Relaxed structures from a DFT study of Al(C2H5)2Cp adsorbed on Al-terminated Al3Ta(110)

They can include metastable forms and reference structures, such as a clean host or a free molecule. Learned potentials proposed many of the starting structures, and made any amorphous part.

A slab (Al89C9H15Ta24), relaxed in rev-vdW-DF2 with the first 64 atoms held:
137
Lattice="13.8361 0 0 -3.2695 13.4442 0 0 0 25" pbc="T T F"
Al 2.39 0.84 6
Al 9.308 0.84 6
Al 0.252 2.521 6
Al 7.17 2.521 6
Al 5.032 4.201 6
Al 11.95 4.201 6
Al 2.893 5.882 6
Al 9.811 5.882 6
Al 0.755 7.562 6
Al 7.673 7.562 6
Al -1.383 9.243 6
Al 5.535 9.243 6
Al 3.397 10.923 6
Al 10.315 10.923 6
Al 1.259 12.604 6
Al 8.177 12.604 6
Al 0 0 7.36
Ta 6.918 0 7.36
Al 4.78 1.681 7.36
Ta 11.698 1.681 7.36
Ta 2.642 3.361 7.36
Al 9.56 3.361 7.36
Al 0.503 5.042 7.36
Ta 7.421 5.042 7.36
Ta -1.635 6.722 7.36
Al 5.283 6.722 7.36
Ta 3.145 8.403 7.36
Al 10.063 8.403 7.36
Al 1.007 10.083 7.36
Ta 7.925 10.083 7.36
Ta -1.131 11.764 7.36
Al 5.787 11.764 7.36
Al 2.39 0.84 8.72
Al 9.308 0.84 8.72
Al 0.252 2.521 8.72
Al 7.17 2.521 8.72
Al 5.032 4.201 8.72
Al 11.95 4.201 8.72
Al 2.893 5.882 8.72
Al 9.811 5.882 8.72
Al 0.755 7.562 8.72
Al 7.673 7.562 8.72
Al -1.383 9.243 8.72
Al 5.535 9.243 8.72
Al 3.397 10.923 8.72
Al 10.315 10.923 8.72
Al 1.259 12.604 8.72
Al 8.177 12.604 8.72
Ta 0 0 10.079
Al 6.918 0 10.079
Ta 4.78 1.681 10.079
Al 11.698 1.681 10.079
Al 2.642 3.361 10.079
Ta 9.56 3.361 10.079
Ta 0.503 5.042 10.079
Al 7.421 5.042 10.079
Al -1.635 6.722 10.079
Ta 5.283 6.722 10.079
Al 3.145 8.403 10.079
Ta 10.063 8.403 10.079
Ta 1.007 10.083 10.079
Al 7.925 10.083 10.079
Al -1.131 11.764 10.079
Ta 5.787 11.764 10.079
Al 2.392 0.838 11.393
Al 9.311 0.845 11.417
Al 0.244 2.515 11.38
Al 7.177 2.522 11.408
Al 5.035 4.203 11.406
Al 2.89 5.883 11.414
Al 9.814 5.881 11.387
Al 0.752 7.559 11.414
Al 7.676 7.561 11.41
Al -1.385 9.242 11.412
Al 5.534 9.241 11.413
Al 3.398 10.922 11.413
Al 10.314 10.923 11.416
Al 1.26 12.604 11.411
Al 8.183 12.608 11.417
Al 11.942 4.193 11.485
Ta 6.92 0.009 12.773
Ta 2.646 3.356 12.778
Ta 7.42 5.048 12.785
Ta 12.181 6.722 12.775
Ta 3.142 8.401 12.794
Ta 7.926 10.085 12.784
Ta -1.122 11.758 12.782
Ta 11.705 1.653 12.887
Al 4.792 1.687 12.985
Al 9.579 3.385 13.02
Al 0.471 5.031 13.036
Al 5.279 6.723 13.003
Al 10.064 8.419 12.984
Al 1.008 10.079 13.009
Al 5.786 11.774 12.973
Al -3.241 13.423 12.986
Al 2.445 0.819 14.005
Al 0.342 2.522 13.998
Al 7.149 2.537 14.03
Al 5.024 4.204 14.046
Al 2.885 5.88 14.048
Al 9.789 5.933 13.993
Al 0.743 7.556 14.048
Al 7.66 7.58 14.046
Al -1.383 9.222 14.048
Al 5.528 9.245 14.048
Al 3.402 10.926 14.05
Al 1.281 12.601 14.046
Al 9.262 0.848 14.105
Al 10.331 10.901 14.055
Al 8.182 12.551 14.087
Al 11.933 4.253 14.315
Al 12.176 1.651 15.549
H 0.885 2.57 16.186
H 6.573 11.413 16.187
H 4.753 13.398 16.22
H -2.284 13.376 16.301
C 9.083 0.072 16.436
C 11.739 4.392 16.37
H 10.731 4.839 16.487
H -1.049 6.302 16.457
C 6.774 12.447 16.461
C 0.086 1.924 16.612
H -0.023 4.92 16.862
C 9.695 1.222 16.956
H 11.677 3.48 16.991
C -1.041 5.328 16.973
C 7.969 12.943 16.98
C 0.745 0.631 17.12
H 9.221 2.192 17.102
H 8.866 12.361 17.182
C 11.059 0.909 17.262
H -0.257 2.533 17.469
H 1.684 0.833 17.663
H 0.085 0.092 17.817
H 11.647 1.456 18.001
H -1.209 5.518 18.047

A slab (Al89C9H15Ta24), relaxed in rev-vdW-DF2 with the first 64 atoms held:
137
Lattice="13.8361 0 0 -3.2695 13.4442 0 0 0 25" pbc="T T F"
Al 2.39 0.84 6
Al 9.308 0.84 6
Al 0.252 2.521 6
Al 7.17 2.521 6
Al 5.032 4.201 6
Al 11.95 4.201 6
Al 2.893 5.882 6
Al 9.811 5.882 6
Al 0.755 7.562 6
Al 7.673 7.562 6
Al -1.383 9.243 6
Al 5.535 9.243 6
Al 3.397 10.923 6
Al 10.315 10.923 6
Al 1.259 12.604 6
Al 8.177 12.604 6
Al 0 0 7.36
Ta 6.918 0 7.36
Al 4.78 1.681 7.36
Ta 11.698 1.681 7.36
Ta 2.642 3.361 7.36
Al 9.56 3.361 7.36
Al 0.503 5.042 7.36
Ta 7.421 5.042 7.36
Ta -1.635 6.722 7.36
Al 5.283 6.722 7.36
Ta 3.145 8.403 7.36
Al 10.063 8.403 7.36
Al 1.007 10.083 7.36
Ta 7.925 10.083 7.36
Ta -1.131 11.764 7.36
Al 5.787 11.764 7.36
Al 2.39 0.84 8.72
Al 9.308 0.84 8.72
Al 0.252 2.521 8.72
Al 7.17 2.521 8.72
Al 5.032 4.201 8.72
Al 11.95 4.201 8.72
Al 2.893 5.882 8.72
Al 9.811 5.882 8.72
Al 0.755 7.562 8.72
Al 7.673 7.562 8.72
Al -1.383 9.243 8.72
Al 5.535 9.243 8.72
Al 3.397 10.923 8.72
Al 10.315 10.923 8.72
Al 1.259 12.604 8.72
Al 8.177 12.604 8.72
Ta 0 0 10.079
Al 6.918 0 10.079
Ta 4.78 1.681 10.079
Al 11.698 1.681 10.079
Al 2.642 3.361 10.079
Ta 9.56 3.361 10.079
Ta 0.503 5.042 10.079
Al 7.421 5.042 10.079
Al -1.635 6.722 10.079
Ta 5.283 6.722 10.079
Al 3.145 8.403 10.079
Ta 10.063 8.403 10.079
Ta 1.007 10.083 10.079
Al 7.925 10.083 10.079
Al -1.131 11.764 10.079
Ta 5.787 11.764 10.079
Al 2.382 0.839 11.405
Al 9.316 0.847 11.36
Al 0.249 2.515 11.421
Al 7.168 2.524 11.398
Al 5.032 4.202 11.411
Al 11.944 4.197 11.416
Al 2.894 5.884 11.411
Al 9.812 5.883 11.418
Al 0.756 7.565 11.414
Al 7.676 7.562 11.412
Al -1.385 9.245 11.409
Al 5.538 9.244 11.415
Al 3.398 10.92 11.413
Al 10.311 10.925 11.393
Al 1.255 12.602 11.407
Al 8.181 12.611 11.497
Ta 6.916 0.002 12.776
Ta 2.644 3.351 12.768
Ta 7.415 5.046 12.787
Ta -1.633 6.723 12.784
Ta 3.149 8.404 12.795
Ta 7.945 10.078 12.771
Ta -1.132 11.759 12.786
Ta 11.684 1.715 12.902
Al 4.775 1.676 12.986
Al 9.531 3.389 12.973
Al 0.51 5.034 12.971
Al 5.285 6.726 13.01
Al 10.066 8.39 12.99
Al 1.011 10.083 13.003
Al 5.814 11.758 13.007
Al 10.537 13.422 13.054
Al 9.231 0.824 13.937
Al 2.417 0.829 14.022
Al 7.127 2.538 14.02
Al 5.012 4.2 14.047
Al 2.893 5.88 14.045
Al 7.676 7.583 14.049
Al -1.372 9.232 14.046
Al 3.403 10.925 14.049
Al 10.328 10.881 14.007
Al 1.265 12.601 14.048
Al 0.307 2.521 14.12
Al 11.953 4.27 14.075
Al 9.796 5.904 14.061
Al 0.763 7.559 14.052
Al 5.55 9.25 14.055
Al 8.155 12.536 14.352
Al 11.195 1.881 15.579
H 1.55 3.726 16.096
H 8.763 1.154 16.331
H 9.005 2.885 16.41
C 0.539 3.437 16.378
H -0.528 5.415 16.409
C 8.027 12.33 16.382
H 7.257 11.539 16.479
C -0.554 4.34 16.58
H 9.698 10.936 16.644
C 9.483 1.921 16.684
H 0.752 1.26 16.811
C 0.129 2.153 16.781
H 7.6 13.188 16.928
H 10.127 12.623 16.966
C 12.216 3.618 17.123
C 9.319 11.882 17.075
C 12.606 2.228 17.216
H 11.265 4.04 17.444
H 12.142 1.491 17.875
C 9.541 1.794 18.216
H 9.18 11.696 18.154
H 9.968 0.829 18.533
H 8.534 1.854 18.661
H 10.144 2.587 18.683

A slab (Al89C9H15Ta24), relaxed in rev-vdW-DF2 with the first 64 atoms held:
137
Lattice="13.8361 0 0 -3.2695 13.4442 0 0 0 25" pbc="T T F"
Al 2.39 0.84 6
Al 9.308 0.84 6
Al 0.252 2.521 6
Al 7.17 2.521 6
Al 5.032 4.201 6
Al 11.95 4.201 6
Al 2.893 5.882 6
Al 9.811 5.882 6
Al 0.755 7.562 6
Al 7.673 7.562 6
Al -1.383 9.243 6
Al 5.535 9.243 6
Al 3.397 10.923 6
Al 10.315 10.923 6
Al 1.259 12.604 6
Al 8.177 12.604 6
Al 0 0 7.36
Ta 6.918 0 7.36
Al 4.78 1.681 7.36
Ta 11.698 1.681 7.36
Ta 2.642 3.361 7.36
Al 9.56 3.361 7.36
Al 0.503 5.042 7.36
Ta 7.421 5.042 7.36
Ta -1.635 6.722 7.36
Al 5.283 6.722 7.36
Ta 3.145 8.403 7.36
Al 10.063 8.403 7.36
Al 1.007 10.083 7.36
Ta 7.925 10.083 7.36
Ta -1.131 11.764 7.36
Al 5.787 11.764 7.36
Al 2.39 0.84 8.72
Al 9.308 0.84 8.72
Al 0.252 2.521 8.72
Al 7.17 2.521 8.72
Al 5.032 4.201 8.72
Al 11.95 4.201 8.72
Al 2.893 5.882 8.72
Al 9.811 5.882 8.72
Al 0.755 7.562 8.72
Al 7.673 7.562 8.72
Al -1.383 9.243 8.72
Al 5.535 9.243 8.72
Al 3.397 10.923 8.72
Al 10.315 10.923 8.72
Al 1.259 12.604 8.72
Al 8.177 12.604 8.72
Ta 0 0 10.079
Al 6.918 0 10.079
Ta 4.78 1.681 10.079
Al 11.698 1.681 10.079
Al 2.642 3.361 10.079
Ta 9.56 3.361 10.079
Ta 0.503 5.042 10.079
Al 7.421 5.042 10.079
Al -1.635 6.722 10.079
Ta 5.283 6.722 10.079
Al 3.145 8.403 10.079
Ta 10.063 8.403 10.079
Ta 1.007 10.083 10.079
Al 7.925 10.083 10.079
Al -1.131 11.764 10.079
Ta 5.787 11.764 10.079
Al 2.388 0.843 11.395
Al 9.312 0.847 11.415
Al 7.169 2.52 11.418
Al 5.033 4.198 11.412
Al 11.946 4.191 11.36
Al 2.893 5.878 11.415
Al 9.808 5.882 11.398
Al 0.759 7.562 11.413
Al 7.673 7.561 11.411
Al -1.382 9.246 11.407
Al 5.534 9.242 11.411
Al 3.395 10.921 11.414
Al 10.315 10.932 11.403
Al 1.257 12.605 11.409
Al 8.182 12.608 11.422
Al 0.246 2.515 11.498
Ta 2.653 3.343 12.77
Ta 7.416 5.046 12.787
Ta -1.636 6.723 12.776
Ta 3.146 8.398 12.795
Ta 7.937 10.082 12.767
Ta -1.126 11.765 12.786
Ta 3.649 13.441 12.785
Ta 11.663 1.685 12.902
Al 4.793 1.68 12.991
Al 9.527 3.382 12.971
Al 0.517 5.016 13.004
Al 5.281 6.719 13.011
Al 10.068 8.407 12.986
Al 1.009 10.079 13.003
Al 5.798 11.758 12.973
Al 0.016 0.034 13.056
Al 11.947 4.279 13.936
Al 2.434 0.837 14.009
Al 5.013 4.193 14.049
Al 9.785 5.918 14.02
Al 0.756 7.555 14.05
Al 7.671 7.581 14.047
Al -1.377 9.236 14.047
Al 5.539 9.243 14.046
Al 10.335 10.898 14.018
Al 1.273 12.595 14.046
Al 9.245 0.821 14.072
Al 7.147 2.53 14.062
Al 2.891 5.865 14.055
Al 3.403 10.916 14.052
Al 8.191 12.548 14.121
Al 0.314 2.56 14.354
Al 11.378 2.119 15.58
H 7.432 11.039 16.108
H 11.483 4.653 16.331
C 0.479 2.776 16.38
H 9.863 3.996 16.399
C 7.444 12.093 16.384
H 5.255 12.598 16.421
H 1.024 3.736 16.458
C 6.285 12.907 16.594
H 2.277 1.556 16.654
C 10.912 3.768 16.682
H 9.604 12.467 16.804
C 8.576 12.828 16.784
H -0.464 2.958 16.924
H 0.774 0.69 17.011
C 9.97 0.682 17.134
C 1.268 1.672 17.092
C 11.414 0.672 17.222
H 9.313 1.488 17.457
H 12.006 1.315 17.877
H 1.417 1.881 18.166
C 11.038 3.746 18.215
H 12.077 3.572 18.538
H 10.417 2.965 18.678
H 10.727 4.706 18.655

A slab (Al89C9H15Ta24), relaxed in rev-vdW-DF2 with the first 64 atoms held:
137
Lattice="13.8361 0 0 -3.2695 13.4442 0 0 0 25" pbc="T T F"
Al 2.39 0.84 6
Al 9.308 0.84 6
Al 0.252 2.521 6
Al 7.17 2.521 6
Al 5.032 4.201 6
Al 11.95 4.201 6
Al 2.893 5.882 6
Al 9.811 5.882 6
Al 0.755 7.562 6
Al 7.673 7.562 6
Al -1.383 9.243 6
Al 5.535 9.243 6
Al 3.397 10.923 6
Al 10.315 10.923 6
Al 1.259 12.604 6
Al 8.177 12.604 6
Al 0 0 7.36
Ta 6.918 0 7.36
Al 4.78 1.681 7.36
Ta 11.698 1.681 7.36
Ta 2.642 3.361 7.36
Al 9.56 3.361 7.36
Al 0.503 5.042 7.36
Ta 7.421 5.042 7.36
Ta -1.635 6.722 7.36
Al 5.283 6.722 7.36
Ta 3.145 8.403 7.36
Al 10.063 8.403 7.36
Al 1.007 10.083 7.36
Ta 7.925 10.083 7.36
Ta -1.131 11.764 7.36
Al 5.787 11.764 7.36
Al 2.39 0.84 8.72
Al 9.308 0.84 8.72
Al 0.252 2.521 8.72
Al 7.17 2.521 8.72
Al 5.032 4.201 8.72
Al 11.95 4.201 8.72
Al 2.893 5.882 8.72
Al 9.811 5.882 8.72
Al 0.755 7.562 8.72
Al 7.673 7.562 8.72
Al -1.383 9.243 8.72
Al 5.535 9.243 8.72
Al 3.397 10.923 8.72
Al 10.315 10.923 8.72
Al 1.259 12.604 8.72
Al 8.177 12.604 8.72
Ta 0 0 10.079
Al 6.918 0 10.079
Ta 4.78 1.681 10.079
Al 11.698 1.681 10.079
Al 2.642 3.361 10.079
Ta 9.56 3.361 10.079
Ta 0.503 5.042 10.079
Al 7.421 5.042 10.079
Al -1.635 6.722 10.079
Ta 5.283 6.722 10.079
Al 3.145 8.403 10.079
Ta 10.063 8.403 10.079
Ta 1.007 10.083 10.079
Al 7.925 10.083 10.079
Al -1.131 11.764 10.079
Ta 5.787 11.764 10.079
Al 2.402 0.845 11.431
Al 9.309 0.838 11.411
Al 0.252 2.522 11.41
Al 7.171 2.517 11.417
Al 5.028 4.202 11.418
Al 11.949 4.2 11.415
Al 2.891 5.882 11.41
Al 9.809 5.878 11.412
Al 0.753 7.563 11.413
Al 7.669 7.559 11.412
Al -1.383 9.245 11.415
Al 5.534 9.242 11.415
Al 3.397 10.924 11.409
Al 10.317 10.924 11.411
Al 1.26 12.616 11.426
Al 8.178 12.602 11.413
Ta 11.7 1.678 12.791
Ta 2.633 3.37 12.78
Ta 7.408 5.024 12.77
Ta 12.198 6.719 12.794
Ta 3.142 8.404 12.791
Ta 7.923 10.079 12.794
Ta -1.141 11.751 12.762
Ta 3.657 13.437 12.781
Al 4.806 1.717 13.012
Al 9.547 3.349 13.012
Al 0.496 5.045 12.999
Al 5.275 6.707 13.012
Al 10.059 8.397 13.002
Al 1.001 10.09 13.013
Al 5.792 11.758 13
Al -3.259 13.442 13.009
Al 9.31 0.824 14.04
Al 0.256 2.528 14.041
Al 2.877 5.88 14.039
Al 9.793 5.872 14.046
Al 7.668 7.542 14.046
Al 3.403 10.928 14.04
Al 10.318 10.92 14.048
Al 2.411 0.842 14.092
Al 7.171 2.506 14.124
Al 5.018 4.199 14.128
Al 11.944 4.201 14.055
Al 0.748 7.564 14.054
Al -1.386 9.247 14.054
Al 5.536 9.237 14.055
Al 1.25 12.623 14.082
Al 8.181 12.598 14.054
H -2.69 13.156 16.23
H 7.966 3.592 16.378
H 5.82 5.236 16.392
Al 3.85 0.481 16.459
C 6.936 3.272 16.541
C 5.781 4.156 16.542
H 1.025 11.347 16.731
H 2.526 12.245 16.946
H 1.661 1.859 16.997
C 6.523 2.024 16.983
C 4.687 3.429 16.993
H 7.163 1.155 17.133
H 3.682 3.819 17.15
C 5.093 2.057 17.235
C 1.45 12.255 17.197
C -2.27 13.24 17.247
C 2.073 0.888 17.322
H -1.866 12.246 17.5
H -3.115 13.435 17.93
H 4.742 1.59 18.171
H 2.374 1.036 18.381
C 1.263 12.176 18.724
H 0.199 12.139 19.003
H 1.741 11.277 19.148
H 1.706 13.042 19.243
